Relaxed point defects in GeLa2Te2Sr (P-3m1)

Each is one defect in a periodic cell, named by the atoms that it adds and removes. Nearby atoms may have rearranged, and its site needn't be the most stable one. Unless it was free, the lattice is the bulk crystal's, which may come from another functional.

One Te vacancy (Ge9La18Sr9Te17, charge +2), relaxed in r2SCAN+rVV10:
53
Lattice="-13.6288 0 0 -6.8144 -11.8029 0 -6.8144 3.9343 11.3949" pbc="T T T"
Ge -18.171 -7.886 0.017
Ge -9.088 -7.863 -0.001
Ge -13.619 -0.001 0.014
Ge -9.095 0.002 0.014
La -11.355 -1.415 1.548
La -15.81 -9.135 1.555
La -6.894 -9.141 1.558
La -11.356 -9.194 1.666
La -13.635 -5.244 1.663
La -9.075 -5.243 1.663
La -4.542 -5.249 1.651
La -6.814 -1.313 1.651
La -2.269 -1.313 1.65
Te -13.684 -10.49 3.702
Te -9.033 -10.49 3.703
Te -15.93 -6.618 3.699
Te -11.36 -6.558 3.687
Te -6.789 -6.619 3.7
Te -13.593 -2.572 3.698
Te -9.122 -2.572 3.699
Te -4.544 -2.627 3.699
Sr -13.616 -7.865 5.694
Sr -9.098 -7.864 5.693
Sr -11.356 -3.952 5.694
Sr -15.891 -3.943 5.672
Sr -6.823 -3.943 5.672
Sr -4.543 0.001 5.68
Sr -18.171 -7.727 5.795
Sr -13.751 -0.076 5.795
Sr -8.962 -0.074 5.793
Te -11.352 -1.284 7.64
Te -13.602 2.603 7.64
Te -9.108 2.604 7.641
Te -22.705 -5.245 7.686
Te -18.169 -5.201 7.71
Te -13.634 -5.244 7.684
Te -20.402 -1.342 7.714
Te -15.937 -1.342 7.714
Te -18.17 2.609 7.687
La -24.987 -6.559 9.726
La -20.438 -6.568 9.722
La -15.905 -6.567 9.725
La -22.721 -2.622 9.73
La -18.17 -2.629 9.748
La -13.621 -2.619 9.728
La -20.452 1.309 9.724
La -15.891 1.309 9.724
La -11.358 1.309 9.747
Ge -18.171 -7.856 11.384
Ge -20.433 -3.93 11.39
Ge -22.705 -0.008 11.385
Ge -18.168 -0.019 11.392
Ge -13.635 -0.005 11.385

One Ge vacancy (Ge8La18Sr9Te18, charge +4), loosely relaxed in r2SCAN+rVV10:
53
Lattice="-13.6288 0 0 -6.8144 -11.8029 0 -6.8144 3.9343 11.3949" pbc="T T T"
Ge -9.051 -7.928 0
Ge -15.861 -3.873 0
Ge -11.391 -3.881 0
Ge -6.816 -3.935 0.007
Ge -4.469 -0.003 0
La -9.082 -5.242 1.648
La -4.544 -5.242 1.648
La -15.89 -9.178 1.693
La -11.365 -9.179 1.7
La -13.624 -5.257 1.698
La -6.814 -1.321 1.651
La -6.812 -8.949 1.78
La -11.154 -1.432 1.78
La -2.474 -1.434 1.788
Te -18.216 -10.519 3.644
Te -9.033 -10.522 3.639
Te -13.628 -2.57 3.645
Te -13.63 -10.516 3.702
Te -15.919 -6.548 3.703
Te -11.34 -6.549 3.707
Te -6.814 -6.515 3.743
Te -9.048 -2.646 3.739
Te -4.582 -2.645 3.739
Sr -22.732 -7.903 5.699
Sr -18.151 -7.902 5.701
Sr -13.629 -7.873 5.672
Sr -20.442 -3.935 5.697
Sr -15.866 -3.936 5.697
Sr -11.39 -3.934 5.696
Sr -13.625 0.001 5.722
Sr -9.102 0.027 5.694
Sr -4.524 0.029 5.694
Te -20.441 -1.357 7.65
Te -13.627 -5.301 7.747
Te -22.674 -5.227 7.653
Te -18.208 -5.228 7.655
Te -15.916 -1.321 7.688
Te -11.336 -1.323 7.69
Te -13.627 2.642 7.692
Te -18.22 2.649 7.753
Te -9.037 2.645 7.75
La -24.782 -6.439 9.606
La -16.1 -6.441 9.614
La -20.441 1.069 9.611
La -20.442 -6.552 9.741
La -22.71 -2.626 9.742
La -18.175 -2.628 9.744
La -13.63 -2.615 9.694
La -15.894 1.307 9.697
La -11.364 1.306 9.698
Ge -11.394 -3.996 11.393
Ge -20.443 -3.938 11.384
Ge -15.973 3.934 11.393

One Ge vacancy (Ge8La18Sr9Te18, charge +2), loosely relaxed in r2SCAN+rVV10:
53
Lattice="-13.6288 0 0 -6.8144 -11.8029 0 -6.8144 3.9343 11.3949" pbc="T T T"
Ge -15.879 -3.909 0.003
Ge -11.38 -3.911 0.002
Ge -6.815 -3.937 0.002
Ge -9.126 -0.001 -0.001
Ge -4.503 -0.003 -0.001
La -15.889 -9.184 1.674
La -11.358 -9.182 1.677
La -6.811 -9.109 1.673
La -13.625 -5.259 1.682
La -9.08 -5.241 1.656
La -4.549 -5.243 1.657
La -11.316 -1.35 1.666
La -2.315 -1.356 1.675
La -6.817 -1.318 1.657
Te -18.19 -10.506 3.673
Te -13.627 -10.497 3.703
Te -9.061 -10.509 3.669
Te -15.913 -6.554 3.706
Te -11.348 -6.556 3.708
Te -6.817 -6.568 3.706
Te -13.628 -2.609 3.679
Te -9.091 -2.61 3.693
Te -4.539 -2.608 3.693
Sr -22.723 -7.893 5.699
Sr -18.164 -7.891 5.701
Sr -13.629 -7.871 5.692
Sr -20.442 -3.936 5.697
Sr -15.888 -3.935 5.698
Sr -11.367 -3.936 5.695
Sr -13.626 -0.003 5.7
Sr -9.091 0.019 5.694
Sr -4.532 0.021 5.694
Te -22.717 -5.263 7.699
Te -18.164 -5.262 7.702
Te -13.627 -5.263 7.714
Te -20.439 -1.304 7.686
Te -15.908 -1.315 7.685
Te -11.342 -1.318 7.686
Te -18.194 2.635 7.724
Te -13.629 2.622 7.691
Te -9.064 2.633 7.721
La -20.442 -6.554 9.736
La -24.941 -6.519 9.717
La -15.938 -6.523 9.728
La -22.707 -2.629 9.736
La -18.176 -2.627 9.737
La -13.629 -2.611 9.71
La -20.445 1.235 9.721
La -15.897 1.31 9.718
La -11.363 1.31 9.717
Ge -15.877 -3.96 11.392
Ge -11.378 -3.964 11.39
Ge -20.441 -3.935 11.391

One Ge vacancy (Ge8La18Sr9Te18, charge +3, atomic moments summing to 0.2 μB), loosely relaxed in r2SCAN+rVV10:
53
Lattice="-13.6288 0 0 -6.8144 -11.8029 0 -6.8144 3.9343 11.3949" pbc="T T T"
Ge -4.565 -7.907 0
Ge -11.379 -3.901 -0.001
Ge -6.814 -3.937 0.003
Ge -9.13 -0.002 -0.001
Ge -4.498 -0.002 0
La -15.891 -9.181 1.69
La -11.362 -9.176 1.691
La -6.813 -9.022 1.729
La -13.625 -5.258 1.694
La -9.075 -5.24 1.663
La -4.552 -5.24 1.665
La -11.231 -1.39 1.718
La -2.402 -1.396 1.727
La -6.814 -1.326 1.665
Te -18.205 -10.511 3.661
Te -13.628 -10.507 3.705
Te -9.051 -10.513 3.658
Te -15.913 -6.552 3.706
Te -11.344 -6.552 3.709
Te -6.814 -6.543 3.727
Te -13.628 -2.588 3.662
Te -9.074 -2.626 3.718
Te -4.556 -2.626 3.719
Sr -22.725 -7.893 5.698
Sr -18.158 -7.893 5.699
Sr -13.629 -7.873 5.682
Sr -20.441 -3.936 5.697
Sr -15.877 -3.936 5.696
Sr -11.378 -3.936 5.695
Sr -13.626 -0.001 5.71
Sr -9.097 0.021 5.694
Sr -4.529 0.02 5.695
Te -13.628 -5.285 7.731
Te -22.699 -5.246 7.674
Te -18.18 -5.246 7.676
Te -20.44 -1.329 7.665
Te -15.909 -1.32 7.686
Te -11.342 -1.321 7.686
Te -18.204 2.641 7.734
Te -13.627 2.633 7.687
Te -9.052 2.64 7.733
La -24.856 -6.478 9.667
La -20.442 -6.546 9.728
La -16.024 -6.483 9.677
La -22.703 -2.632 9.726
La -18.182 -2.63 9.73
La -13.627 -2.616 9.703
La -20.443 1.148 9.664
La -15.893 1.307 9.701
La -11.364 1.308 9.703
Ge -15.876 -3.97 11.394
Ge -20.442 -3.936 11.389
Ge -22.689 0.034 11.394

One Sr vacancy (Ge9La18Sr8Te18, charge -2), loosely relaxed in r2SCAN+rVV10:
53
Lattice="-13.6288 0 0 -6.8144 -11.8029 0 -6.8144 3.9343 11.3949" pbc="T T T"
Ge -6.815 -3.939 0.017
La -9.088 -5.253 1.649
La -4.535 -5.253 1.647
La -6.812 -1.309 1.647
La -15.911 -9.19 1.68
La -11.338 -9.189 1.679
La -6.811 -9.201 1.688
La -13.625 -5.232 1.679
La -11.37 -1.306 1.691
La -2.253 -1.306 1.689
Te -18.185 -10.502 3.678
Te -9.069 -10.5 3.68
Te -11.34 -6.55 3.74
Te -15.917 -6.55 3.739
Te -6.812 -6.548 3.71
Te -13.627 -2.611 3.678
Te -9.076 -2.631 3.709
Te -4.55 -2.63 3.71
Te -6.813 1.29 3.738
Sr -22.67 -7.945 5.694
Sr -18.215 -7.949 5.693
Sr -13.627 -7.869 5.683
Sr -20.441 -3.939 5.702
Sr -15.852 -3.858 5.692
Sr -11.398 -3.86 5.692
Sr -18.087 -0.002 5.694
Sr -9.167 -0.003 5.693
Te -22.73 -5.254 7.648
Te -18.15 -5.256 7.648
Te -20.441 -1.295 7.648
Te -13.626 -5.257 7.675
Te -15.882 -1.307 7.706
Te -11.369 -1.307 7.703
Te -18.178 2.625 7.677
Te -13.626 2.608 7.705
Te -9.075 2.625 7.677
La -24.984 -6.556 9.735
La -20.445 -6.577 9.708
La -15.902 -6.556 9.735
La -22.732 -2.615 9.708
La -18.157 -2.614 9.708
La -13.625 -2.603 9.701
La -20.444 1.303 9.738
La -15.881 1.3 9.697
La -11.377 1.298 9.698
Ge -13.625 -7.868 11.371
Ge -20.44 -3.935 11.39
Ge -15.893 -3.935 11.388
Ge -11.357 -3.935 11.39
Ge -18.167 0.005 11.389
Ge -9.087 0.004 11.389
Ge -15.902 3.928 11.391
Ge -11.353 3.928 11.391

One La vacancy (Ge9La17Sr9Te18, charge -3), relaxed in r2SCAN+rVV10:
53
Lattice="-13.6288 0 0 -6.8144 -11.8029 0 -6.8144 3.9343 11.3949" pbc="T T T"
Ge -13.63 -7.876 0.013
Ge -15.902 -3.928 0.018
Ge -11.355 -3.93 0.016
Ge -6.814 -3.928 0.005
Ge -9.08 -0.004 0.005
Ge -4.549 -0.007 0.008
La -13.628 -5.253 1.632
La -15.958 -9.172 1.661
La -11.295 -9.168 1.66
La -9.071 -5.312 1.656
La -4.559 -5.317 1.657
La -11.399 -1.281 1.66
La -6.812 -1.315 1.665
La -2.221 -1.274 1.661
Te -18.162 -10.503 3.718
Te -13.63 -10.471 3.696
Te -9.099 -10.504 3.716
Te -15.885 -6.549 3.729
Te -11.374 -6.55 3.731
Te -6.814 -6.52 3.732
Te -13.629 -2.65 3.732
Te -9.099 -2.626 3.704
Te -4.529 -2.627 3.701
Sr -22.678 -7.892 5.644
Sr -18.207 -7.892 5.644
Sr -13.628 0.032 5.648
Sr -13.628 -7.884 5.718
Sr -20.443 -3.955 5.688
Sr -15.912 -3.928 5.717
Sr -11.343 -3.927 5.717
Sr -9.109 0.018 5.682
Sr -4.519 0.017 5.682
Te -20.44 -1.293 7.64
Te -22.72 -5.278 7.683
Te -18.161 -5.28 7.682
Te -13.625 -5.247 7.683
Te -15.871 -1.307 7.679
Te -11.385 -1.306 7.678
Te -13.628 2.617 7.699
Te -18.145 2.652 7.678
Te -9.11 2.651 7.678
La -22.713 -2.626 9.72
La -18.176 -2.626 9.722
La -20.447 1.309 9.728
La -25.044 -6.527 9.828
La -20.443 -6.55 9.757
La -15.842 -6.526 9.827
La -13.628 -2.694 9.839
La -15.914 1.298 9.756
La -11.346 1.295 9.756
Ge -24.873 -3.861 11.314
Ge -16.013 -3.862 11.318
Ge -20.439 3.813 11.324

One La vacancy (Ge9La17Sr9Te18, charge -2, atomic moments summing to 0.5 μB), relaxed in r2SCAN+rVV10:
53
Lattice="-13.6288 0 0 -6.8144 -11.8029 0 -6.8144 3.9343 11.3949" pbc="T T T"
Ge -13.635 -7.879 0.008
Ge -11.346 -3.943 0.015
Ge -6.812 -3.925 0.002
Ge -2.289 -3.946 0.015
Ge -9.081 -0.001 0.008
Ge -4.543 0.001 0.014
La -13.626 -5.252 1.635
La -15.919 -9.201 1.69
La -11.314 -9.185 1.676
La -9.066 -5.277 1.67
La -4.568 -5.258 1.688
La -11.395 -1.286 1.659
La -6.812 -1.313 1.662
La -2.227 -1.277 1.664
Te -18.155 -10.492 3.696
Te -13.622 -10.479 3.706
Te -9.101 -10.496 3.694
Te -15.887 -6.551 3.72
Te -11.371 -6.551 3.721
Te -6.812 -6.524 3.726
Te -13.63 -2.646 3.728
Te -9.095 -2.618 3.708
Te -4.532 -2.613 3.71
Sr -22.678 -7.89 5.643
Sr -18.203 -7.89 5.648
Sr -13.627 0.044 5.632
Sr -13.627 -7.876 5.719
Sr -20.443 -3.965 5.692
Sr -15.91 -3.933 5.716
Sr -11.345 -3.932 5.714
Sr -9.108 0.019 5.682
Sr -4.52 0.019 5.681
Te -22.727 -5.277 7.694
Te -18.157 -5.278 7.693
Te -13.625 -5.242 7.696
Te -20.444 -1.32 7.665
Te -15.885 -1.296 7.672
Te -11.375 -1.301 7.68
Te -18.147 2.635 7.673
Te -13.629 2.616 7.697
Te -9.104 2.644 7.679
La -22.734 -2.627 9.731
La -18.155 -2.627 9.731
La -20.446 1.298 9.729
La -25.046 -6.582 9.802
La -20.443 -6.556 9.75
La -15.838 -6.551 9.818
La -13.652 -2.624 9.767
La -15.913 1.308 9.754
La -11.35 1.312 9.754
Ge -15.967 -3.861 11.327
Ge -11.292 -3.873 11.331
Ge -20.435 3.798 11.316

One interstitial Te atom (Ge9La18Sr9Te19, charge -2), relaxed in r2SCAN+rVV10:
55
Lattice="-13.6288 0 0 -6.8144 -11.8029 0 -6.8144 3.9343 11.3949" pbc="T T T"
La -11.317 -9.169 1.626
La -6.849 -9.18 1.627
La -13.619 -5.223 1.632
La -9.081 -5.242 1.633
La -4.545 -5.222 1.634
La -11.38 -1.332 1.629
La -6.784 -1.327 1.633
La -15.893 -9.173 1.65
La -2.269 -1.301 1.65
Te -11.766 1.1 3.536
Te -6.411 1.119 3.534
Te -15.893 -6.148 3.586
Te -9.087 -10.473 3.715
Te -11.33 -6.538 3.689
Te -6.838 -6.54 3.691
Te -9.086 -2.665 3.682
Te -13.63 -2.626 3.717
Te -4.543 -2.625 3.72
Te -15.914 -9.301 4.678
Sr -9.085 -7.873 5.689
Sr -13.528 -7.782 5.748
Sr -20.432 -3.938 5.687
Sr -15.899 -3.867 5.737
Sr -11.366 -3.938 5.687
Sr -18.107 -0.023 5.721
Sr -13.692 -0.026 5.724
Sr -18.283 -7.78 5.765
Sr -9.085 -0.242 5.805
Te -22.71 -5.241 7.677
Te -18.173 -5.196 7.706
Te -13.619 -5.197 7.704
Te -20.391 -1.342 7.708
Te -15.898 -1.303 7.74
Te -11.403 -1.343 7.708
Te -18.141 2.614 7.692
Te -13.657 2.609 7.697
Te -9.085 2.63 8.033
La -24.988 -6.555 9.759
La -20.443 -6.554 9.758
La -15.899 -6.545 9.76
La -22.716 -2.628 9.772
La -18.177 -2.624 9.766
La -13.624 -2.625 9.768
La -20.442 1.315 9.762
La -15.903 1.322 9.765
La -11.359 1.315 9.762
Ge -18.172 -7.861 11.356
Ge -13.62 -7.86 11.351
Ge -20.422 -3.916 11.364
Ge -15.898 -3.906 11.375
Ge -11.373 -3.915 11.37
Ge -18.149 -0.008 11.383
Ge -13.646 -0.006 11.385
Ge -9.084 -0.003 11.377
Ge -15.893 3.919 11.384

One interstitial Ge atom (Ge10La18Sr9Te18, charge +2), loosely relaxed in r2SCAN+rVV10:
55
Lattice="-13.6288 0 0 -6.8144 -11.8029 0 -6.8144 3.9343 11.3949" pbc="T T T"
Ge -15.917 -3.953 0.021
Ge -6.84 -3.956 0.021
Ge -4.555 -0.01 0.007
Ge -13.652 -7.884 0.066
Ge -9.096 -7.884 0.07
Ge -11.377 -3.946 0.07
Ge -18.18 -10.514 0.6
La -11.376 -9.198 1.722
La -13.643 -5.257 1.726
La -9.103 -5.256 1.725
La -4.559 -5.268 1.675
La -6.846 -1.314 1.662
La -2.27 -1.316 1.67
La -15.859 -9.157 1.815
La -6.887 -9.159 1.82
La -11.375 -1.379 1.825
Te -4.562 -2.626 3.626
Te -13.687 -2.621 3.748
Te -2.3 1.255 3.747
Te -11.373 -6.575 3.756
Te -15.954 -6.535 3.753
Te -6.802 -6.535 3.757
Te -9.061 -2.619 3.751
Te -6.823 1.248 3.751
Te -11.387 1.317 4.001
Sr -22.693 -7.905 5.682
Sr -13.688 -7.905 5.677
Sr -20.388 -3.898 5.679
Sr -15.988 -3.897 5.675
Sr -11.376 -3.904 5.672
Sr -18.186 -0.091 5.68
Sr -18.189 -7.857 5.809
Sr -13.656 -0.02 5.804
Sr -9.103 -0.013 5.806
Te -22.626 -5.197 7.588
Te -13.753 -5.198 7.584
Te -18.191 2.496 7.601
Te -18.188 -5.204 7.735
Te -20.426 -1.341 7.735
Te -15.954 -1.344 7.735
Te -11.374 -1.373 7.775
Te -13.679 2.628 7.773
Te -9.071 2.63 7.781
La -11.381 -6.549 9.13
La -15.965 1.255 9.749
La -11.381 1.294 9.74
La -20.437 -6.515 9.751
La -15.944 -6.509 9.752
La -22.674 -2.649 9.751
La -18.191 -2.626 9.815
La -13.713 -2.648 9.75
La -20.418 1.259 9.754
Ge -27.148 -7.794 11.328
Ge -22.851 -7.812 11.326
Ge -25.007 -4.105 11.325

One interstitial Ge atom (Ge10La18Sr9Te18, charge +4), loosely relaxed in r2SCAN+rVV10:
55
Lattice="-13.6288 0 0 -6.8144 -11.8029 0 -6.8144 3.9343 11.3949" pbc="T T T"
Ge -20.304 -11.714 0.01
Ge -16.076 -11.721 0.015
Ge -18.194 -8.068 0.029
Ge -13.636 -7.87 0.029
Ge -9.116 -7.867 0.041
Ge -15.918 -3.952 0.026
Ge -11.375 -3.97 0.048
Ge -6.839 -3.954 0.029
Ge -4.558 -0.009 0.02
Ge -18.199 -10.5 0.639
La -11.383 -9.189 1.721
La -13.647 -5.261 1.73
La -9.102 -5.253 1.731
La -4.557 -5.239 1.692
La -6.819 -1.326 1.687
La -2.295 -1.328 1.683
La -15.74 -9.087 1.808
La -7.015 -9.078 1.824
La -11.369 -1.525 1.809
Te -4.559 -2.629 3.645
Te -11.374 -6.571 3.748
Te -13.699 -2.623 3.744
Te -2.312 1.247 3.748
Te -15.956 -6.526 3.756
Te -6.799 -6.525 3.762
Te -9.05 -2.626 3.754
Te -6.81 1.246 3.751
Te -11.377 1.294 3.802
Sr -22.704 -7.904 5.678
Sr -13.682 -7.904 5.674
Sr -20.388 -3.897 5.695
Sr -15.984 -3.902 5.691
Sr -11.378 -3.906 5.669
Sr -18.191 -0.09 5.691
Sr -18.186 -7.878 5.781
Sr -13.645 -0.009 5.772
Sr -9.101 -0.007 5.773
Te -22.637 -5.2 7.616
Te -13.738 -5.205 7.615
Te -18.193 2.495 7.636
Te -18.187 -5.233 7.733
Te -20.446 -1.33 7.735
Te -15.93 -1.33 7.724
Te -11.373 -1.373 7.765
Te -13.688 2.635 7.773
Te -9.065 2.632 7.78
La -11.37 -6.564 9.104
La -20.415 -6.517 9.746
La -15.957 -6.514 9.75
La -22.663 -2.619 9.748
La -18.188 -2.631 9.745
La -13.722 -2.624 9.746
La -15.943 1.232 9.745
La -11.382 1.293 9.739
La -20.44 1.236 9.754

One interstitial Ge atom (Ge10La18Sr9Te18, charge -2), loosely relaxed in r2SCAN+rVV10:
55
Lattice="-13.6288 0 0 -6.8144 -11.8029 0 -6.8144 3.9343 11.3949" pbc="T T T"
Ge -6.812 -3.928 0.004
Ge -9.062 -0.03 0.008
Ge -4.557 -0.012 0.026
La -6.829 -8.852 1.626
La -15.884 -9.173 1.653
La -11.366 -9.173 1.659
La -13.622 -5.298 1.657
La -9.085 -5.235 1.65
La -4.537 -5.232 1.656
La -11.253 -1.454 1.71
La -2.374 -1.447 1.73
La -6.812 -1.323 1.683
Ge -13.625 0.226 2.254
Te -13.635 -10.485 3.706
Te -18.032 -10.428 3.712
Te -15.914 -6.571 3.716
Te -11.34 -6.558 3.726
Te -9.24 -10.412 3.756
Te -6.816 -6.482 3.799
Te -13.635 -2.89 3.788
Te -9.052 -2.645 3.792
Te -4.585 -2.649 3.795
Sr -13.628 -0.036 5.522
Sr -22.726 -7.872 5.728
Sr -18.158 -7.881 5.712
Sr -13.622 -7.869 5.703
Sr -15.908 -3.988 5.748
Sr -11.351 -3.974 5.75
Sr -9.067 0.024 5.713
Sr -4.572 0.021 5.718
Sr -20.446 -3.929 5.778
Te -15.878 -1.299 7.63
Te -11.377 -1.286 7.639
Te -22.699 -5.268 7.715
Te -18.189 -5.286 7.709
Te -13.625 -5.268 7.73
Te -20.448 -1.294 7.685
Te -18.187 2.632 7.719
Te -13.62 2.564 7.651
Te -9.062 2.636 7.704
La -22.725 -2.618 9.716
La -18.172 -2.622 9.715
La -13.63 -2.59 9.729
La -15.902 1.298 9.742
La -20.447 -6.603 9.757
La -15.934 -6.551 9.79
La -24.955 -6.543 9.781
La -20.452 1.268 9.758
La -11.349 1.305 9.753
Ge -13.615 -7.852 11.262
Ge -15.944 -3.877 11.341
Ge -11.323 -3.879 11.347
Ge -20.444 -3.962 11.368
Ge -22.689 -0.034 11.386
Ge -18.197 -0.034 11.379

One interstitial Ge atom (Ge10La18Sr9Te18, charge +3, atomic moments summing to 0.5 μB), loosely relaxed in r2SCAN+rVV10:
55
Lattice="-13.6288 0 0 -6.8144 -11.8029 0 -6.8144 3.9343 11.3949" pbc="T T T"
Ge -13.646 -7.881 0.047
Ge -15.917 -3.951 0.023
Ge -6.838 -3.954 0.023
Ge -4.559 -0.009 0.014
Ge -9.105 -7.879 0.054
Ge -11.377 -3.953 0.058
Ge -18.189 -10.507 0.613
La -11.379 -9.191 1.723
La -13.639 -5.261 1.724
La -9.108 -5.256 1.723
La -4.557 -5.255 1.691
La -6.829 -1.322 1.682
La -2.287 -1.323 1.686
La -15.794 -9.119 1.808
La -6.957 -9.117 1.821
La -11.373 -1.456 1.814
Te -4.56 -2.626 3.642
Te -13.692 -2.626 3.747
Te -11.374 -6.573 3.752
Te -15.95 -6.531 3.756
Te -6.806 -6.53 3.76
Te -9.056 -2.623 3.752
Te -6.817 1.248 3.753
Te -2.309 1.253 3.751
Te -11.38 1.307 3.899
Sr -22.701 -7.904 5.68
Sr -13.682 -7.904 5.676
Sr -20.389 -3.898 5.687
Sr -15.983 -3.901 5.685
Sr -11.376 -3.909 5.67
Sr -18.189 -0.087 5.687
Sr -18.189 -7.87 5.793
Sr -13.649 -0.013 5.786
Sr -9.106 -0.009 5.787
Te -22.631 -5.199 7.597
Te -13.743 -5.205 7.598
Te -18.194 2.498 7.613
Te -18.187 -5.22 7.733
Te -20.436 -1.334 7.732
Te -15.943 -1.337 7.728
Te -11.376 -1.375 7.769
Te -13.686 2.632 7.772
Te -9.065 2.632 7.778
La -11.37 -6.557 9.13
La -20.427 -6.513 9.742
La -15.95 -6.51 9.749
La -22.668 -2.635 9.746
La -13.719 -2.641 9.746
La -15.957 1.245 9.743
La -11.381 1.296 9.733
La -18.191 -2.626 9.783
La -20.426 1.25 9.751
Ge -27.138 -7.792 11.379
Ge -22.867 -7.799 11.37
Ge -25.005 -4.114 11.385

One interstitial Ge atom (Ge10La18Sr9Te18, charge +1, atomic moments summing to 0.4 μB), loosely relaxed in r2SCAN+rVV10:
55
Lattice="-13.6288 0 0 -6.8144 -11.8029 0 -6.8144 3.9343 11.3949" pbc="T T T"
Ge -15.913 -3.96 0.013
Ge -6.854 -3.955 0.015
Ge -4.568 -0.004 0.003
Ge -13.647 -7.881 0.07
Ge -9.094 -7.892 0.072
Ge -11.38 -3.941 0.073
Ge -18.176 -10.512 0.559
La -11.374 -9.197 1.721
La -13.646 -5.255 1.719
La -9.106 -5.256 1.72
La -4.559 -5.271 1.66
La -6.838 -1.313 1.654
La -2.272 -1.312 1.656
La -15.861 -9.157 1.814
La -6.863 -9.169 1.812
La -11.375 -1.366 1.818
Te -4.562 -2.623 3.63
Te -13.687 -2.628 3.749
Te -2.296 1.258 3.749
Te -11.377 -6.574 3.751
Te -15.951 -6.529 3.758
Te -6.811 -6.537 3.759
Te -9.061 -2.619 3.754
Te -6.828 1.247 3.759
Te -11.379 1.317 4.001
Sr -22.707 -7.903 5.684
Sr -13.68 -7.9 5.681
Sr -20.387 -3.9 5.683
Sr -15.99 -3.897 5.683
Sr -11.377 -3.916 5.676
Sr -18.185 -0.088 5.686
Sr -18.193 -7.857 5.805
Sr -13.655 -0.018 5.799
Sr -9.101 -0.019 5.807
Te -22.627 -5.201 7.575
Te -13.755 -5.199 7.586
Te -18.194 2.5 7.59
Te -18.186 -5.213 7.74
Te -20.427 -1.34 7.738
Te -15.944 -1.339 7.738
Te -11.376 -1.373 7.762
Te -13.679 2.627 7.766
Te -9.073 2.626 7.759
La -11.377 -6.553 9.155
La -11.373 1.295 9.75
La -20.454 -6.511 9.752
La -15.923 -6.53 9.755
La -22.691 -2.657 9.756
La -13.694 -2.658 9.759
La -18.193 -2.627 9.814
La -20.43 1.282 9.759
La -15.972 1.27 9.757
Ge -22.829 -7.808 11.334
Ge -27.181 -7.834 11.357
Ge -24.991 -4.066 11.352

One interstitial Ge atom (Ge10La18Sr9Te18, charge -1, atomic moments summing to 0.4 μB), loosely relaxed in r2SCAN+rVV10:
55
Lattice="-13.6288 0 0 -6.8144 -11.8029 0 -6.8144 3.9343 11.3949" pbc="T T T"
Ge -6.815 -3.932 0.007
Ge -9.074 -0.04 0.015
Ge -4.543 -0.033 0.027
La -15.885 -9.176 1.649
La -6.823 -8.817 1.621
La -11.366 -9.175 1.658
La -13.625 -5.302 1.663
La -9.086 -5.236 1.654
La -4.54 -5.239 1.659
La -11.276 -1.471 1.723
La -2.348 -1.459 1.736
La -6.812 -1.328 1.689
Ge -13.621 0.273 2.278
Te -13.634 -10.483 3.71
Te -18.046 -10.435 3.705
Te -9.227 -10.428 3.737
Te -15.923 -6.577 3.715
Te -11.333 -6.571 3.718
Te -6.818 -6.468 3.802
Te -13.637 -2.899 3.79
Te -9.057 -2.644 3.788
Te -4.573 -2.643 3.785
Sr -13.632 -0.053 5.552
Sr -22.719 -7.878 5.724
Sr -18.17 -7.881 5.716
Sr -13.625 -7.864 5.706
Sr -15.911 -3.989 5.748
Sr -11.349 -3.986 5.748
Sr -9.069 0.024 5.713
Sr -4.567 0.022 5.719
Sr -20.443 -3.921 5.778
Te -15.887 -1.302 7.638
Te -11.368 -1.296 7.639
Te -22.695 -5.272 7.714
Te -18.186 -5.281 7.709
Te -13.628 -5.267 7.73
Te -20.447 -1.284 7.685
Te -18.181 2.637 7.719
Te -13.624 2.559 7.651
Te -9.073 2.637 7.712
La -22.718 -2.621 9.713
La -18.179 -2.629 9.705
La -13.63 -2.587 9.711
La -15.899 1.297 9.732
La -11.359 1.299 9.74
La -20.442 -6.611 9.75
La -24.955 -6.542 9.779
La -15.934 -6.543 9.784
La -20.452 1.276 9.753
Ge -13.611 -7.82 11.283
Ge -15.955 -3.871 11.337
Ge -11.309 -3.867 11.339
Ge -20.441 -3.97 11.364
Ge -22.692 -0.022 11.388
Ge -18.193 -0.029 11.379

One interstitial Sr atom (Ge9La18Sr10Te18, charge +2), loosely relaxed in r2SCAN+rVV10:
55
Lattice="-13.6288 0 0 -6.8144 -11.8029 0 -6.8144 3.9343 11.3949" pbc="T T T"
Ge -13.63 -7.874 0.009
La -6.804 -8.87 1.53
La -11.087 -1.459 1.534
La -2.537 -1.469 1.536
La -13.626 -5.261 1.648
La -15.878 -9.17 1.654
La -11.372 -9.172 1.656
La -9.084 -5.243 1.653
La -4.543 -5.246 1.651
La -6.817 -1.32 1.654
Sr -13.633 0.002 2.77
Te -13.631 -10.494 3.683
Te -15.901 -6.557 3.683
Te -11.359 -6.557 3.684
Te -6.817 -6.519 3.733
Te -9.051 -2.645 3.735
Te -4.582 -2.645 3.734
Te -18.028 -10.417 3.802
Te -9.232 -10.419 3.815
Te -13.635 -2.792 3.806
Sr -13.63 -7.871 5.676
Sr -18.153 -7.817 5.714
Sr -9.105 -7.815 5.715
Sr -15.939 -3.98 5.719
Sr -11.323 -3.978 5.716
Sr -20.444 -3.935 5.726
Sr -9.029 -0.012 5.72
Sr -4.604 -0.013 5.721
Sr -13.633 -0.002 6.035
Te -20.443 -9.116 7.693
Te -13.627 -5.25 7.683
Te -22.71 -5.246 7.703
Te -18.176 -5.249 7.705
Te -20.442 -1.321 7.706
Te -15.96 -1.347 7.698
Te -11.297 -1.348 7.696
Te -18.175 2.625 7.685
Te -9.081 2.624 7.682
La -24.984 -6.553 9.704
La -15.9 -6.557 9.71
La -20.444 -6.53 9.716
La -22.691 -2.635 9.715
La -18.196 -2.637 9.718
La -13.63 -2.602 9.688
La -20.445 1.311 9.712
La -15.885 1.301 9.689
La -11.378 1.3 9.684
Ge -13.625 -7.871 11.319
Ge -22.687 -7.872 11.36
Ge -18.199 -7.876 11.361
Ge -15.909 -3.906 11.359
Ge -11.343 -3.906 11.358
Ge -18.154 -0.024 11.362
Ge -13.627 0.001 11.368
Ge -9.105 -0.025 11.36
